Relaxed structures: FrRb2Br3

In FrRb2Br3, a fraction x of the Br atoms was replaced by I. Every composition used one cell of 12 atoms with 6 of these sites, and the atoms and the lattice relaxed.

Fr2Rb4IBr5 (C2/m), relaxed in PBEsol:
{"group": "C2/m", "cell": {"a": 26.086, "b": 4.997, "c": 8.669, "beta": 109.38}, "sites": [["Br", "2d", 0, 0.5, 0.5], ["Br", "4i", 0.1581, 0.5, 0.9889], ["Br", "4i", 0.162, 0, 0.4976], ["Fr", "4i", 0.2483, 0, 0.2431], ["I", "2a", 0, 0, 0], ["Rb", "4i", 0.0812, 0, 0.7381], ["Rb", "4i", 0.0846, 0.5, 0.2613]]}

FrRb2I2Br (Cm), relaxed in PBEsol:
{"group": "Cm", "cell": {"a": 26.898, "b": 5.15, "c": 8.942, "beta": 109.35}, "sites": [["Br", "2a", 0.0951, 0.5, 0.2644], ["Br", "2a", 0.2466, 0.5, 0.7433], ["Fr", "2a", 0.0071, 0, 0.0239], ["Fr", "2a", 0.4998, 0, 0.4842], ["I", "2a", 0.0912, 0, 0.7563], ["I", "2a", 0.2509, 0, 0.2529], ["I", "2a", 0.4033, 0.5, 0.2319], ["I", "2a", 0.4133, 0, 0.7513], ["Rb", "2a", 0.1704, 0, 0.5026], ["Rb", "2a", 0.171, 0.5, 0.0052], ["Rb", "2a", 0.3222, 0, 0.973], ["Rb", "2a", 0.329, 0.5, 0.5111]]}

Fr2Rb4I5Br (C2/m), relaxed in PBEsol:
{"group": "C2/m", "cell": {"a": 27.218, "b": 5.201, "c": 9.018, "beta": 109.31}, "sites": [["Br", "2d", 0, 0.5, 0.5], ["Fr", "4i", 0.2489, 0, 0.2453], ["I", "2a", 0, 0, 0], ["I", "4i", 0.1547, 0.5, 0.9866], ["I", "4i", 0.1583, 0, 0.4931], ["Rb", "4i", 0.0741, 0, 0.7313], ["Rb", "4i", 0.0768, 0.5, 0.2533]]}

FrRb2I3 (P-3m1), relaxed in r2SCAN:
{"group": "P-3m1", "cell": {"a": 5.342, "c": 13.2}, "sites": [["Fr", "1a", 0, 0, 0], ["I", "1b", 0, 0, 0.5], ["I", "2d", "1/3", "2/3", 0.8152], ["Rb", "2d", "1/3", "2/3", 0.3423]]}

FrRb2I3 (P-3m1), relaxed in PBEsol:
{"group": "P-3m1", "cell": {"a": 5.261, "c": 12.953}, "sites": [["Fr", "1a", 0, 0, 0], ["I", "1b", 0, 0, 0.5], ["I", "2d", "1/3", "2/3", 0.1833], ["Rb", "2d", "1/3", "2/3", 0.6585]]}
